Relaxed structures: Mg2C3

The amount of Pb in Mg2C3 was varied, by putting it in place of one Mg atom in cells of 60, 40 and 20 atoms. In each cell the atoms and the lattice relaxed.

Mg2C3 (C2/m), relaxed in BEEF-vdW (VASP):
{"group": "C2/m", "cell": {"a": 4.809, "b": 4.704, "c": 5.044, "beta": 104.51}, "sites": [["C", "2a", 0, 0, 0], ["C", "4i", 0.1968, 0, 0.2383], ["Mg", "4i", 0.1914, 0.5, 0.3021]]}

Mg2C3 (C2/m), relaxed in PBEsol+D3(BJ) (Quantum ESPRESSO):
{"group": "C2/m", "cell": {"a": 4.753, "b": 4.603, "c": 4.931, "beta": 103.72}, "sites": [["C", "2a", 0, 0, 0], ["C", "4i", 0.201, 0, 0.2379], ["Mg", "4i", 0.1909, 0.5, 0.2995]]}

Mg2C3 (C2/m), relaxed in r2SCAN+rVV10+SOC (our DFT code):
{"group": "C2/m", "cell": {"a": 4.769, "b": 4.667, "c": 4.994, "beta": 104.18}, "sites": [["C", "2a", 0, 0, 0], ["C", "4i", 0.1967, 0, 0.2384], ["Mg", "4i", 0.1917, 0.5, 0.3009]]}

Mg2C3 (C2/m), relaxed in HSE12 (our DFT code):
{"group": "C2/m", "cell": {"a": 4.776, "b": 4.66, "c": 5.006, "beta": 104.56}, "sites": [["C", "2a", 0, 0, 0], ["C", "4i", 0.1956, 0, 0.2377], ["Mg", "4i", 0.1905, 0.5, 0.3022]]}

Pb substituting for Mg in Mg2C3 (C2/m), 4.17% Pb, relaxed in r2SCAN (our DFT code):
60
Lattice="3.69 -7.0956 -4.9252 -3.69 -7.0956 4.9252 -9.6674 0 0.1174" pbc="T T T"
C -5.159 -7.096 -3.805
C -0.454 -7.096 -3.755
Mg -2.926 -7.096 -3.437
Mg 1.791 -7.096 -3.419
Mg -0.548 -11.84 -1.473
Mg -2.889 -9.499 -1.461
Mg -0.517 -7.096 -1.541
Mg -2.889 -4.692 -1.461
Mg -0.548 -2.351 -1.473
Mg -5.383 -11.888 -1.415
Mg -7.813 -9.499 -1.376
Mg -7.813 -4.692 -1.376
Mg -5.383 -2.303 -1.415
Pb -5.281 -7.096 -1.343
C -0.619 -9.506 -1.185
C -2.763 -7.096 -1.234
C -0.619 -4.685 -1.185
C -3.036 -11.84 -1.121
C -5.484 -9.666 -1.089
C -5.484 -4.525 -1.089
C -3.036 -2.351 -1.121
C -7.92 -11.833 -1.05
C -8.017 -7.096 -1.006
C -7.92 -2.358 -1.05
C -2.401 -11.838 0.038
C -0.019 -9.472 -0.008
C -2.306 -7.096 0.01
C -0.019 -4.719 -0.008
C -2.401 -2.353 0.038
C -7.26 -11.81 0.097
C -4.825 -9.595 0.055
C -4.825 -4.596 0.055
C -7.26 -2.381 0.097
C -7.425 -7.096 0.177
C -6.604 -11.799 1.247
C -1.765 -11.846 1.204
C -4.183 -9.452 1.205
C -1.856 -7.096 1.249
C -4.183 -4.739 1.205
C -6.604 -2.392 1.247
C -1.765 -2.345 1.204
C -9.068 -9.444 1.281
C -6.743 -7.096 1.312
C -9.068 -4.747 1.281
Mg -4.284 -11.803 1.51
Mg -1.891 -9.456 1.526
Mg -4.323 -7.096 1.545
Mg -1.891 -4.735 1.526
Mg -4.284 -2.388 1.51
Mg -9.12 -11.75 1.573
Mg -6.736 -9.44 1.562
Mg -9.224 -7.096 1.61
Mg -6.736 -4.751 1.562
Mg -9.12 -2.442 1.573
Mg -6.664 -7.096 3.511
Mg -11.518 -7.096 3.61
C -9.211 -7.096 3.838
C -4.401 -7.096 3.776
C -3.694 -7.096 4.893
C -8.512 -7.096 4.962

Pb substituting for Mg in Mg2C3 (C2/m), 4.17% Pb, relaxed in BEEF-vdW (VASP):
60
Lattice="3.7306 -7.1357 -4.9609 -3.7306 -7.1357 4.9609 -9.7495 0 0.1364" pbc="T T T"
C -5.179 -7.136 -3.836
C -0.448 -7.136 -3.778
Mg -2.951 -7.136 -3.446
Mg 1.804 -7.136 -3.442
Mg -0.519 -7.136 -1.554
Mg -0.546 -11.907 -1.484
Mg -2.905 -9.551 -1.466
Mg -2.905 -4.72 -1.466
Mg -0.546 -2.364 -1.484
Mg -5.422 -11.958 -1.416
Mg -7.874 -9.554 -1.372
Mg -7.874 -4.717 -1.372
Mg -5.422 -2.314 -1.416
Pb -5.328 -7.136 -1.335
C -0.626 -9.564 -1.19
C -2.777 -7.136 -1.235
C -0.626 -4.708 -1.19
C -3.065 -11.905 -1.12
C -5.541 -9.729 -1.079
C -5.541 -4.542 -1.079
C -3.065 -2.366 -1.12
C -7.991 -11.9 -1.039
C -8.094 -7.136 -0.994
C -7.991 -2.371 -1.039
C -2.422 -11.906 0.043
C -0.02 -9.528 -0.009
C -2.321 -7.136 0.017
C -0.02 -4.744 -0.009
C -2.422 -2.366 0.043
C -7.322 -11.876 0.112
C -4.865 -9.649 0.066
C -4.865 -4.623 0.066
C -7.322 -2.396 0.112
C -7.492 -7.136 0.192
C -1.777 -11.917 1.213
C -4.211 -9.502 1.216
C -4.211 -4.769 1.216
C -1.777 -2.355 1.213
C -6.657 -11.865 1.266
C -9.143 -9.498 1.304
C -6.797 -7.136 1.329
C -1.868 -7.136 1.263
C -9.143 -4.773 1.304
C -6.657 -2.406 1.266
Mg -4.329 -11.87 1.529
Mg -1.912 -9.511 1.542
Mg -1.912 -4.76 1.542
Mg -4.329 -2.402 1.529
Mg -9.204 -11.819 1.602
Mg -6.803 -9.496 1.585
Mg -9.309 -7.136 1.639
Mg -4.357 -7.136 1.574
Mg -6.803 -4.775 1.585
Mg -9.204 -2.452 1.602
Mg -6.721 -7.136 3.54
Mg -11.613 -7.136 3.656
C -4.457 -7.136 3.808
C -9.299 -7.136 3.877
C -3.732 -7.136 4.923
C -8.594 -7.136 5.007

Pb substituting for Mg in Mg2C3 (C2/m), 4.17% Pb, relaxed in r2SCAN+rVV10+SOC (our DFT code):
60
Lattice="3.6794 -7.0783 -4.904 -3.6794 -7.0783 4.904 -9.6579 0 0.103" pbc="T T T"
C -5.148 -7.078 -3.809
C -0.453 -7.078 -3.745
Mg -2.925 -7.078 -3.438
Mg 1.786 -7.078 -3.403
Mg -0.551 -11.81 -1.466
Mg -2.894 -9.474 -1.455
Mg -0.522 -7.078 -1.532
Mg -2.894 -4.683 -1.455
Mg -0.551 -2.346 -1.466
Mg -5.38 -11.86 -1.414
Mg -7.806 -9.471 -1.376
Pb -5.272 -7.078 -1.364
Mg -7.806 -4.685 -1.376
Mg -5.38 -2.297 -1.414
C -0.627 -9.48 -1.18
C -2.772 -7.078 -1.237
C -0.627 -4.677 -1.18
C -7.919 -11.802 -1.057
C -3.041 -11.811 -1.119
C -5.485 -9.641 -1.093
C -5.485 -4.515 -1.093
C -7.919 -2.355 -1.057
C -3.041 -2.346 -1.119
C -8.018 -7.078 -1.009
C -2.398 -11.81 0.036
C -4.819 -9.573 0.049
C -0.02 -9.448 -0.007
C -2.309 -7.078 0.006
C -0.02 -4.709 -0.007
C -4.819 -4.584 0.049
C -2.398 -2.346 0.036
C -7.253 -11.78 0.086
C -7.253 -2.377 0.086
C -7.415 -7.078 0.167
C -6.592 -11.771 1.234
C -1.754 -11.819 1.198
C -4.171 -9.43 1.194
C -1.849 -7.078 1.242
C -4.171 -4.727 1.194
C -6.592 -2.386 1.234
C -1.754 -2.337 1.198
C -9.052 -9.421 1.264
C -6.731 -7.078 1.301
C -9.052 -4.736 1.264
Mg -4.277 -11.776 1.496
Mg -6.725 -9.417 1.543
Mg -1.885 -9.436 1.515
Mg -4.326 -7.078 1.522
Mg -6.725 -4.74 1.543
Mg -1.885 -4.72 1.515
Mg -4.277 -2.381 1.496
Mg -9.107 -11.721 1.551
Mg -9.211 -7.078 1.588
Mg -9.107 -2.435 1.551
Mg -6.654 -7.078 3.495
Mg -11.503 -7.078 3.584
C -9.203 -7.078 3.815
C -4.396 -7.078 3.758
C -8.496 -7.078 4.934
C -3.685 -7.078 4.871

Pb substituting for Mg in Mg2C3 (C2/m), 4.17% Pb, relaxed in HSE12 (our DFT code):
60
Lattice="3.7044 -7.0668 -4.9279 -3.7044 -7.0668 4.9279 -9.6695 0 0.1442" pbc="T T T"
C -5.158 -7.067 -3.766
C -0.444 -7.067 -3.753
Mg -2.923 -7.067 -3.422
Mg 1.793 -7.067 -3.413
Mg -0.538 -11.79 -1.473
Mg -2.876 -9.458 -1.459
Mg -0.507 -7.067 -1.54
Mg -2.876 -4.676 -1.459
Mg -0.538 -2.344 -1.473
Mg -5.372 -11.84 -1.404
Mg -7.801 -9.461 -1.358
Mg -7.801 -4.673 -1.358
Mg -5.372 -2.293 -1.404
Pb -5.269 -7.067 -1.314
C -0.613 -9.467 -1.181
C -2.758 -7.067 -1.227
C -0.613 -4.666 -1.181
C -3.032 -11.79 -1.109
C -5.48 -9.628 -1.073
C -5.48 -4.506 -1.073
C -3.032 -2.343 -1.109
C -7.92 -11.787 -1.024
C -8.008 -7.067 -0.981
C -7.92 -2.347 -1.024
C -2.402 -11.789 0.044
C -0.018 -9.433 -0.01
C -2.307 -7.067 0.012
C -0.018 -4.701 -0.01
C -2.402 -2.345 0.044
C -7.261 -11.764 0.116
C -4.828 -9.556 0.067
C -4.828 -4.577 0.067
C -7.261 -2.37 0.116
C -7.425 -7.067 0.198
C -1.77 -11.796 1.204
C -4.191 -9.412 1.21
C -1.862 -7.067 1.245
C -4.191 -4.722 1.21
C -1.77 -2.337 1.204
C -6.607 -11.75 1.258
C -9.074 -9.406 1.3
C -6.758 -7.067 1.332
C -9.074 -4.728 1.3
C -6.607 -2.383 1.258
Mg -4.295 -11.757 1.523
Mg -1.904 -9.419 1.532
Mg -1.904 -4.714 1.532
Mg -4.295 -2.376 1.523
Mg -9.134 -11.702 1.599
Mg -6.751 -9.402 1.583
Mg -9.233 -7.067 1.636
Mg -4.34 -7.067 1.569
Mg -6.751 -4.732 1.583
Mg -9.134 -2.431 1.599
Mg -6.669 -7.067 3.525
Mg -11.524 -7.067 3.629
C -4.408 -7.067 3.798
C -9.224 -7.067 3.862
C -3.702 -7.067 4.907
C -8.529 -7.067 4.979

Pb substituting for Mg in Mg2C3 (C2/m), 6.25% Pb, relaxed in HSE06 (our DFT code):
40
Lattice="3.5319 4.7236 4.8383 -3.5319 4.7236 -4.8383 -6.2074 0 5.0616" pbc="T T T"
Mg -7.871 4.724 -1.283
Pb -2.876 4.724 -1.338
C -5.634 4.724 -0.978
C -2.423 2.206 0.08
C -2.423 7.241 0.08
C -5.004 4.724 0.179
C -1.785 2.317 1.234
C 0.559 4.724 1.176
C -1.785 7.13 1.234
C -8.954 4.724 1.258
C -4.298 4.724 1.293
Mg 0.52 2.409 1.488
Mg 0.52 7.038 1.488
Mg -4.378 2.349 1.594
Mg -6.758 4.724 1.602
Mg -1.928 4.724 1.572
Mg -4.378 7.098 1.594
Mg 0.596 4.724 3.386
Mg -6.65 2.327 3.537
Mg -1.887 2.388 3.48
Mg -4.268 4.724 3.478
Mg -6.65 7.12 3.537
Mg -1.887 7.059 3.48
C -4.38 2.356 3.824
C 0.447 2.556 3.777
C -6.581 4.724 3.777
C -2.005 4.724 3.804
C 0.447 6.892 3.777
C -4.38 7.092 3.824
C -3.782 2.39 4.997
C -6.116 4.724 5.011
C -1.377 4.724 4.965
C -3.782 7.058 4.997
C -0.768 4.724 6.136
C -3.17 2.414 6.167
C -3.17 7.033 6.167
Mg 1.498 4.724 6.432
Mg -3.262 4.724 6.479
C -3.29 4.724 8.706
C -2.651 4.724 9.857

Pb substituting for Mg in Mg2C3 (C2/m), 6.25% Pb, relaxed in PBEsol (our DFT code):
40
Lattice="3.5755 4.7118 4.8395 -3.5755 4.7118 -4.8395 -6.1836 0 4.99" pbc="T T T"
Pb -2.903 4.712 -1.362
Mg -7.901 4.712 -1.328
C -5.67 4.712 -1.007
C -2.423 2.203 0.064
C -5.007 4.712 0.143
C -2.423 7.221 0.064
C -1.754 2.317 1.211
C -8.949 4.712 1.164
C 0.596 4.712 1.174
C -1.754 7.106 1.211
C -4.273 4.712 1.251
Mg -4.369 2.345 1.541
Mg 0.54 2.399 1.472
Mg -6.763 4.712 1.533
Mg -1.912 4.712 1.538
Mg 0.54 7.025 1.472
Mg -4.369 7.079 1.541
Mg -4.259 4.712 3.441
Mg 0.608 4.712 3.388
Mg -6.653 2.325 3.486
Mg -1.869 2.378 3.462
Mg -1.869 7.045 3.462
Mg -6.653 7.099 3.486
C -6.594 4.712 3.711
C -4.387 2.353 3.778
C 0.452 2.54 3.773
C -2.001 4.712 3.78
C 0.452 6.884 3.773
C -4.387 7.071 3.778
C -3.755 2.384 4.946
C -6.096 4.712 4.943
C -1.338 4.712 4.932
C -3.755 7.04 4.946
C -3.107 2.402 6.107
C -0.697 4.712 6.097
C -3.107 7.022 6.107
Mg -3.218 4.712 6.409
Mg 1.574 4.712 6.394
C -3.263 4.712 8.636
C -2.596 4.712 9.781

Pb substituting for Mg in Mg2C3 (C2/m), 6.25% Pb, relaxed in r2SCAN (our DFT code):
40
Lattice="3.5379 4.7389 4.8518 -3.5379 4.7389 -4.8518 -6.1837 0 5.0507" pbc="T T T"
Pb -2.88 4.739 -1.353
Mg -7.866 4.739 -1.302
C -5.632 4.739 -0.992
C -2.415 2.212 0.077
C -2.415 7.265 0.077
C -4.998 4.739 0.168
C -1.779 2.323 1.238
C -8.938 4.739 1.226
C 0.558 4.739 1.184
C -1.779 7.154 1.238
C -4.284 4.739 1.283
Mg 0.532 2.418 1.488
Mg 0.532 7.06 1.488
Mg -4.358 2.356 1.58
Mg -6.742 4.739 1.585
Mg -1.912 4.739 1.558
Mg -4.358 7.122 1.58
Mg 0.59 4.739 3.398
Mg -6.64 2.332 3.531
Mg -1.882 2.397 3.483
Mg -4.254 4.739 3.471
Mg -6.64 7.146 3.531
Mg -1.882 7.081 3.483
C -4.362 2.365 3.814
C 0.46 2.563 3.783
C -6.556 4.739 3.764
C -1.988 4.739 3.798
C 0.46 6.915 3.783
C -4.362 7.112 3.814
C -3.766 2.399 4.994
C -6.091 4.739 5.003
C -1.361 4.739 4.966
C -3.766 7.079 4.994
C -0.75 4.739 6.142
C -3.152 2.419 6.169
C -3.152 7.058 6.169
Mg 1.526 4.739 6.437
Mg -3.236 4.739 6.472
C -3.264 4.739 8.695
C -2.627 4.739 9.851

Pb substituting for Mg in Mg2C3 (C2/m), 6.25% Pb, relaxed in BEEF-vdW (VASP):
40
Lattice="3.5593 4.764 4.8732 -3.5593 4.764 -4.8732 -6.254 0 5.0971" pbc="T T T"
Mg -7.935 4.764 -1.291
Pb -2.906 4.764 -1.347
C -5.689 4.764 -0.981
C -2.437 2.222 0.089
C -2.437 7.306 0.089
C -5.045 4.764 0.182
C -9.007 4.764 1.234
C 0.561 4.764 1.19
C -1.789 2.333 1.25
C -4.318 4.764 1.299
C -1.789 7.195 1.25
Mg 0.527 2.426 1.5
Mg 0.527 7.102 1.5
Mg -4.411 2.366 1.601
Mg -6.815 4.764 1.61
Mg -1.932 4.764 1.591
Mg -4.411 7.162 1.601
Mg 0.608 4.764 3.413
Mg -1.905 2.411 3.511
Mg -4.301 4.764 3.499
Mg -1.905 7.117 3.511
Mg -6.702 2.345 3.561
Mg -6.702 7.183 3.561
C -4.417 2.375 3.847
C 0.441 2.586 3.817
C -6.617 4.764 3.798
C -2.031 4.764 3.836
C 0.441 6.942 3.817
C -4.417 7.153 3.847
C -3.814 2.413 5.031
C -6.159 4.764 5.047
C -1.389 4.764 5.003
C -3.814 7.115 5.031
C -3.191 2.435 6.209
C -0.769 4.764 6.182
C -3.191 7.093 6.209
Mg -3.285 4.764 6.516
Mg 1.509 4.764 6.481
C -3.322 4.764 8.751
C -2.673 4.764 9.909

Pb substituting for Mg in Mg2C3 (C2/m), 6.25% Pb, relaxed in r2SCAN+rVV10+SOC (our DFT code):
40
Lattice="3.5449 4.7279 4.8392 -3.5449 4.7279 -4.8392 -6.1693 0 5.0181" pbc="T T T"
Pb -2.875 4.728 -1.373
Mg -7.866 4.728 -1.303
C -5.639 4.728 -0.993
C -2.411 2.208 0.074
C -2.411 7.248 0.074
C -4.988 4.728 0.156
C -1.765 2.318 1.228
C -8.911 4.728 1.19
C 0.568 4.728 1.179
C -1.765 7.138 1.228
C -4.272 4.728 1.27
Mg 0.538 2.412 1.478
Mg -1.914 4.728 1.535
Mg 0.538 7.044 1.478
Mg -4.35 2.352 1.562
Mg -6.727 4.728 1.558
Mg -4.35 7.104 1.562
Mg 0.587 4.728 3.39
Mg -6.635 2.329 3.511
Mg -1.873 2.388 3.471
Mg -4.246 4.728 3.454
Mg -6.635 7.127 3.511
Mg -1.873 7.067 3.471
C -6.555 4.728 3.735
C -4.361 2.363 3.793
C 0.461 2.555 3.773
C -1.981 4.728 3.78
C 0.461 6.901 3.773
C -4.361 7.093 3.793
C -1.349 4.728 4.944
C -3.753 2.396 4.967
C -6.082 4.728 4.971
C -3.753 7.06 4.967
C -3.131 2.414 6.137
C -0.733 4.728 6.118
C -3.131 7.042 6.137
Mg -3.219 4.728 6.437
Mg 1.539 4.728 6.412
C -3.259 4.728 8.658
C -2.611 4.728 9.807

Pb substituting for Mg in Mg2C3 (C2/m), 6.25% Pb, relaxed in HSE12 (our DFT code):
40
Lattice="3.5229 4.7193 4.833 -3.5229 4.7193 -4.833 -6.2044 0 5.0653" pbc="T T T"
Mg -7.858 4.719 -1.278
Pb -2.868 4.719 -1.331
C -5.623 4.719 -0.974
C -2.42 2.203 0.081
C -2.42 7.235 0.081
C -4.999 4.719 0.183
C -1.789 2.315 1.235
C 0.556 4.719 1.174
C -1.789 7.123 1.235
C -8.953 4.719 1.275
C -4.302 4.719 1.298
Mg 0.516 2.407 1.487
Mg 0.516 7.031 1.487
Mg -4.375 2.347 1.599
Mg -6.754 4.719 1.609
Mg -1.932 4.719 1.573
Mg -4.375 7.092 1.599
Mg 0.596 4.719 3.382
Mg -6.643 2.325 3.541
Mg -1.887 2.387 3.479
Mg -4.267 4.719 3.48
Mg -6.643 7.113 3.541
Mg -1.887 7.052 3.479
C -4.376 2.352 3.827
C 0.448 2.555 3.773
C -6.573 4.719 3.781
C -2.005 4.719 3.804
C 0.448 6.884 3.773
C -4.376 7.086 3.827
C -3.782 2.387 4.999
C -6.111 4.719 5.014
C -1.38 4.719 4.963
C -3.782 7.052 4.999
C -0.775 4.719 6.133
C -3.173 2.412 6.167
C -3.173 7.026 6.167
Mg 1.489 4.719 6.429
Mg -3.263 4.719 6.48
C -3.285 4.719 8.706
C -2.655 4.719 9.857

Pb substituting for Mg in Mg2C3 (C2/m), 12.5% Pb, relaxed in HSE06 (our DFT code):
20
Lattice="3.5296 0 4.8117 4.9832 4.8032 -0.1923 -4.9832 4.8032 0.1923" pbc="T T T"
C -0.179 4.803 0.043
C -2.478 2.478 0.108
C -2.478 7.129 0.108
C 3.128 2.496 1.07
C 3.128 7.11 1.07
C 0.459 4.803 1.205
C -4.173 4.803 1.251
Mg 0.46 2.461 1.504
Mg 2.769 4.803 1.452
Mg 0.46 7.146 1.504
Mg -1.954 4.803 1.555
Mg 3.096 2.389 3.289
Pb 5.591 4.803 3.303
Mg 3.096 7.217 3.289
Mg 0.497 4.803 3.429
C -1.882 4.803 3.745
C 2.778 4.803 3.676
C 0.424 2.564 3.763
C 0.424 7.043 3.763
C -1.332 4.803 4.947

Pb substituting for Mg in Mg2C3 (C2/m), 12.5% Pb, relaxed in PBEsol (our DFT code):
20
Lattice="3.5668 0 4.8212 4.9764 4.7868 -0.1494 -4.9764 4.7868 0.1494" pbc="T T T"
C -2.472 2.473 0.09
C -0.17 4.787 0.053
C -2.472 7.101 0.09
C 3.157 2.48 1.09
C 3.157 7.094 1.09
C -4.156 4.787 1.195
C 0.508 4.787 1.202
Mg 0.491 2.447 1.485
Mg -1.943 4.787 1.517
Mg 2.824 4.787 1.458
Mg 0.491 7.126 1.485
Mg 3.103 2.381 3.32
Pb 5.586 4.787 3.33
Mg 3.103 7.192 3.32
Mg 0.521 4.787 3.425
C -1.875 4.787 3.706
C 2.788 4.787 3.699
C 0.431 2.551 3.763
C 0.431 7.023 3.763
C -1.308 4.787 4.908

Pb substituting for Mg in Mg2C3 (C2/m), 12.5% Pb, relaxed in r2SCAN (our DFT code):
20
Lattice="3.5375 0 4.8255 4.974 4.8184 -0.178 -4.974 4.8184 0.178" pbc="T T T"
C -0.18 4.818 0.047
C -2.472 2.484 0.103
C -2.472 7.153 0.103
C 3.123 2.504 1.086
C 3.123 7.133 1.086
C -4.162 4.818 1.232
C 0.467 4.818 1.209
Mg 0.476 2.468 1.503
Mg -1.946 4.818 1.545
Mg 2.781 4.818 1.455
Mg 0.476 7.169 1.503
Mg 3.088 2.397 3.307
Pb 5.581 4.818 3.316
Mg 3.088 7.239 3.307
Mg 0.503 4.818 3.437
C -1.866 4.818 3.734
C 2.781 4.818 3.69
C 0.437 2.572 3.768
C 0.437 7.065 3.768
C -1.32 4.818 4.941

Pb substituting for Mg in Mg2C3 (C2/m), 12.5% Pb, relaxed in BEEF-vdW (VASP):
20
Lattice="3.5603 0 4.8467 5.0263 4.8494 -0.1936 -5.0263 4.8494 0.1936" pbc="T T T"
C -2.497 2.493 0.114
C -0.186 4.849 0.051
C -2.497 7.206 0.114
C 3.165 2.533 1.08
C 3.165 7.165 1.08
C -4.185 4.849 1.228
C 0.47 4.849 1.218
Mg 0.465 2.48 1.515
Mg 2.793 4.849 1.474
Mg 0.465 7.219 1.515
Mg -1.973 4.849 1.561
Mg 3.121 2.403 3.316
Pb 5.621 4.849 3.32
Mg 3.121 7.295 3.316
Mg 0.5 4.849 3.46
C 2.787 4.849 3.713
C 0.42 2.594 3.8
C -1.898 4.849 3.755
C 0.42 7.105 3.8
C -1.342 4.849 4.965

Pb substituting for Mg in Mg2C3 (C2/m), 12.5% Pb, relaxed in PBEsol+D3(BJ) (Quantum ESPRESSO):
20
Lattice="3.551 0 4.7953 4.9203 4.7338 -0.1234 -4.9203 4.7338 0.1234" pbc="T T T"
C -2.444 2.453 0.079
C -0.167 4.734 0.055
C -2.444 7.014 0.079
C 3.135 2.445 1.1
C 3.135 7.022 1.1
C -4.113 4.734 1.168
C 0.524 4.734 1.193
Mg 2.833 4.734 1.444
Mg 0.507 2.419 1.463
Mg -1.916 4.734 1.488
Mg 0.507 7.049 1.463
Mg 3.071 2.359 3.318
Pb 5.53 4.734 3.329
Mg 3.071 7.108 3.318
Mg 0.531 4.734 3.395
C 0.439 2.522 3.73
C -1.848 4.734 3.66
C 2.771 4.734 3.68
C 0.439 6.946 3.73
C -1.284 4.734 4.859

Pb substituting for Mg in Mg2C3 (C2/m), 12.5% Pb, relaxed in r2SCAN+rVV10+SOC (our DFT code):
20
Lattice="3.5445 0 4.8118 4.9669 4.8069 -0.1649 -4.9669 4.8069 0.1649" pbc="T T T"
C -0.177 4.807 0.048
C -2.468 2.478 0.099
C -2.468 7.136 0.099
C 3.132 2.498 1.089
C 3.132 7.116 1.089
C -4.14 4.807 1.207
C 0.476 4.807 1.207
Mg 2.785 4.807 1.442
Mg 0.486 2.464 1.492
Mg -1.932 4.807 1.529
Mg 0.486 7.149 1.492
Mg 3.087 2.398 3.31
Pb 5.579 4.807 3.297
Mg 3.087 7.215 3.31
Mg 0.507 4.807 3.429
C -1.869 4.807 3.714
C 2.774 4.807 3.685
C 0.436 2.565 3.757
C 0.436 7.049 3.757
C -1.316 4.807 4.917

Pb substituting for Mg in Mg2C3 (C2/m), 12.5% Pb, relaxed in HSE12 (our DFT code):
20
Lattice="3.5243 0 4.8015 4.9801 4.7991 -0.1952 -4.9801 4.7991 0.1952" pbc="T T T"
C -0.18 4.799 0.041
C -2.477 2.475 0.108
C -2.477 7.124 0.108
C 3.125 2.494 1.065
C 3.125 7.104 1.065
C 0.453 4.799 1.203
C -4.17 4.799 1.255
Mg 2.76 4.799 1.447
Mg 0.456 2.461 1.501
Mg 0.456 7.137 1.501
Mg -1.952 4.799 1.555
Mg 3.095 2.388 3.28
Pb 5.592 4.799 3.295
Mg 3.095 7.21 3.28
Mg 0.495 4.799 3.424
C -1.881 4.799 3.744
C 2.774 4.799 3.667
C 0.421 2.561 3.756
C 0.421 7.037 3.756
C -1.332 4.799 4.942
